Relaxed structures: Cmcm ScSi(010) on I-42d ZnGeAs2(110)

6 cells of ScSi(010) on 2 of ZnGeAs2(110), with [100] along [1-10]; the film is strained by +1.6% and +0.3% in the plane and −0.1% along its normal. The learned potential PET-MAD placed the film on the substrate, for up to three pairs of terminations. DFT then relaxed up to 6 Å on each side of the interface, with the rest of the substrate held and the rest of the film rigid, and the same atoms of each slab alone.

The interface (48 As, 24 Ge, 36 Sc, 36 Si and 24 Zn atoms), relaxed in r2SCAN+rVV10:
168
Lattice="4.6568 6.5018 0 -9.0777 6.5018 0 0 0 50.4" pbc="T T F"
As -5.522 3.976 6.661
As 1.345 3.976 6.661
As -3.226 7.156 6.894
As 3.641 7.156 6.894
Zn -0.749 3.065 7.433
Zn -2.96 9.567 7.433
Ge -5.356 6.154 7.457
Ge 1.511 6.154 7.457
Zn -4.604 3.311 8.882
Zn 2.263 3.311 8.882
As -2.263 4.05 9.032
Ge -9.039 6.493 8.991
Ge -2.172 6.493 8.991
As -6.753 7.349 9.007
As 0.114 7.349 9.007
As -4.473 10.552 9.032
Ge -1.115 3.236 11.019
As 1.192 4.051 10.995
Zn -5.63 6.501 11.029
Zn 1.238 6.501 11.029
As -3.323 7.297 11.015
As 3.544 7.297 11.015
Ge -3.326 9.738 11.019
As -1.019 10.553 10.995
Zn 0 0 13.013
Ge -4.539 3.251 13.013
Ge 2.328 3.251 13.013
As -2.241 4.062 13.011
Zn -2.21 6.502 13.013
As -6.777 7.317 13.016
As 0.09 7.317 13.016
As -4.452 10.563 13.011
Zn -1.105 3.251 15.012
As -5.672 4.066 15.01
As 1.195 4.066 15.01
Ge -5.644 6.502 15.012
Ge 1.223 6.502 15.012
As -3.347 7.312 15.015
As 3.521 7.312 15.015
Zn -3.316 9.753 15.012
Ge 0 0 17.012
Zn -4.539 3.251 17.012
Zn 2.328 3.251 17.012
As -2.239 4.066 17.014
Ge -2.21 6.502 17.012
As -6.78 7.312 17.009
As 0.087 7.312 17.009
As -4.449 10.568 17.014
As -1.133 0.815 19.009
Ge -1.105 3.251 19.011
As 1.192 4.062 19.014
Zn -5.644 6.502 19.011
Zn 1.223 6.502 19.011
As -3.344 7.317 19.009
Ge -3.316 9.753 19.011
As -1.018 10.563 19.014
Zn 0 0 21.011
Ge -4.539 3.251 21.011
Ge 2.328 3.251 21.011
As -2.241 4.062 21.008
Zn -2.21 6.502 21.011
As -6.777 7.317 21.013
As 0.09 7.317 21.013
As -4.452 10.563 21.008
Zn -1.105 3.251 23.01
As -5.672 4.066 23.007
As 1.195 4.066 23.007
Ge -5.644 6.502 23.01
Ge 1.223 6.502 23.01
As -3.347 7.312 23.012
As 3.521 7.312 23.012
Zn -3.316 9.753 23.01
Zn -4.435 3.185 24.92
As -6.843 7.401 24.945
As -2.154 4.035 25.039
Ge -2.194 6.479 25.02
Ge 4.623 6.522 25.033
As 0.12 7.266 25.027
As -4.522 10.594 24.962
Zn 2.246 3.335 25.086
As -5.638 4.115 26.769
Zn -5.679 6.512 26.823
Ge -3.217 9.765 26.808
As -3.374 7.335 26.988
Ge -1.04 3.24 27.084
Zn 1.193 6.506 27.097
As 3.545 7.274 27.125
As 1.284 4.046 27.238
As -2.389 4.133 28.93
Zn -8.731 6.326 28.866
Zn -2.043 6.538 28.916
Ge -4.832 3.564 28.999
As 0.086 7.628 28.993
As -4.084 10.323 29.027
As -6.412 7.07 29.087
Ge -6.483 9.543 29.164
Sc -4.771 5.78 31.177
Sc -2.303 9.106 31.154
Sc -1.616 3.593 31.417
Sc 0.706 6.875 31.416
Sc -7.6 7.929 31.364
Sc -5.327 11.151 31.351
Si 1.014 4.181 31.928
Si -2.042 6.354 31.928
Si 3.421 7.377 31.871
Si -4.27 3.062 32.012
Si -4.945 8.473 32.009
Si -2.682 11.732 32.01
Si -0.467 5.235 33.546
Si -3.483 7.404 33.548
Si -6.503 9.578 33.521
Si -1.154 10.654 33.51
Si -4.191 12.823 33.54
Si 1.874 8.486 33.557
Sc -0.098 2.53 34.09
Sc -3.154 4.707 34.098
Sc 2.213 5.773 34.092
Sc -6.155 6.86 34.108
Sc -0.824 7.956 34.092
Sc -3.824 10.109 34.111
Sc -0.464 5.241 36.294
Sc -3.49 7.408 36.294
Sc 1.864 8.492 36.294
Sc -6.516 9.576 36.294
Sc -1.162 10.659 36.294
Sc -4.188 12.827 36.294
Si -0.115 2.533 36.872
Si -3.141 4.7 36.872
Si 2.213 5.784 36.872
Si -6.167 6.867 36.872
Si -0.813 7.951 36.872
Si -3.838 10.118 36.872
Si -1.629 3.617 38.462
Si -4.655 5.784 38.462
Si 0.699 6.868 38.462
Si -7.681 7.952 38.462
Si -2.327 9.035 38.462
Si -5.353 11.202 38.462
Sc 1.048 4.158 39.038
Sc -1.978 6.325 39.038
Sc 3.376 7.409 39.038
Sc -5.004 8.492 39.038
Sc 0.35 9.576 39.038
Sc -2.676 11.743 39.038
Sc -1.632 3.617 41.193
Sc -4.657 5.785 41.193
Sc 0.697 6.868 41.193
Sc -7.683 7.952 41.193
Sc -2.329 9.035 41.193
Sc -5.355 11.203 41.193
Si 1.045 4.159 41.79
Si -1.98 6.327 41.79
Si 3.374 7.41 41.79
Si -5.006 8.494 41.79
Si 0.348 9.578 41.79
Si -2.678 11.745 41.79
Si -0.467 5.246 43.37
Si -3.493 7.413 43.37
Si 1.861 8.497 43.37
Si -6.519 9.58 43.37
Si -1.164 10.664 43.37
Si -4.19 12.831 43.37
Sc -0.12 2.537 43.814
Sc -3.145 4.704 43.814
Sc 2.209 5.788 43.814
Sc -6.171 6.871 43.814
Sc -0.817 7.955 43.814
Sc -3.843 10.122 43.814

The strained slab of Cmcm ScSi(010) alone (36 Sc and 36 Si atoms), relaxed in r2SCAN+rVV10:
72
Lattice="4.6568 6.5018 0 -9.0777 6.5018 0 0 0 25.6" pbc="T T F"
Sc -1.604 3.611 6.626
Sc -4.63 5.778 6.626
Sc 0.724 6.862 6.626
Sc -7.656 7.945 6.626
Sc -2.301 9.029 6.626
Sc -5.327 11.196 6.626
Si -1.255 0.902 7.021
Si -4.281 3.069 7.021
Si 1.073 4.153 7.021
Si -7.307 5.236 7.021
Si -1.953 6.32 7.021
Si -4.979 8.487 7.021
Si -2.768 1.985 8.666
Si -5.794 4.153 8.667
Si -0.44 5.236 8.667
Si -8.82 6.32 8.666
Si -3.466 7.403 8.667
Si -6.492 9.571 8.667
Sc -0.091 2.527 9.231
Sc -3.117 4.694 9.231
Sc 2.237 5.778 9.231
Sc -6.143 6.862 9.231
Sc -0.789 7.945 9.231
Sc -3.815 10.113 9.231
Sc -2.769 1.985 11.429
Sc -5.795 4.152 11.429
Sc -0.44 5.236 11.429
Sc -8.821 6.32 11.429
Sc -3.466 7.403 11.429
Sc -6.492 9.57 11.429
Si -0.091 2.527 12.007
Si -3.117 4.695 12.007
Si 2.237 5.778 12.007
Si -6.143 6.862 12.007
Si -0.789 7.946 12.007
Si -3.814 10.113 12.007
Si -1.605 3.612 13.597
Si -4.631 5.779 13.597
Si 0.723 6.863 13.597
Si -7.657 7.946 13.597
Si -2.303 9.03 13.597
Si -5.329 11.197 13.597
Sc -1.257 0.902 14.174
Sc -4.282 3.069 14.174
Sc 1.072 4.152 14.174
Sc -7.308 5.236 14.174
Sc -1.954 6.32 14.174
Sc -4.98 8.487 14.174
Sc -1.607 3.612 16.329
Sc -4.633 5.779 16.329
Sc 0.721 6.863 16.329
Sc -7.659 7.947 16.329
Sc -2.305 9.03 16.329
Sc -5.331 11.197 16.329
Si -1.259 0.903 16.925
Si -4.285 3.071 16.925
Si 1.069 4.154 16.925
Si -7.311 5.238 16.925
Si -1.956 6.322 16.925
Si -4.982 8.489 16.925
Si -2.771 1.99 18.505
Si -5.797 4.157 18.505
Si -0.443 5.241 18.505
Si -8.823 6.324 18.505
Si -3.469 7.408 18.505
Si -6.495 9.575 18.505
Sc -0.095 2.532 18.95
Sc -3.121 4.699 18.95
Sc 2.233 5.782 18.95
Sc -6.147 6.866 18.95
Sc -0.793 7.95 18.95
Sc -3.819 10.117 18.95
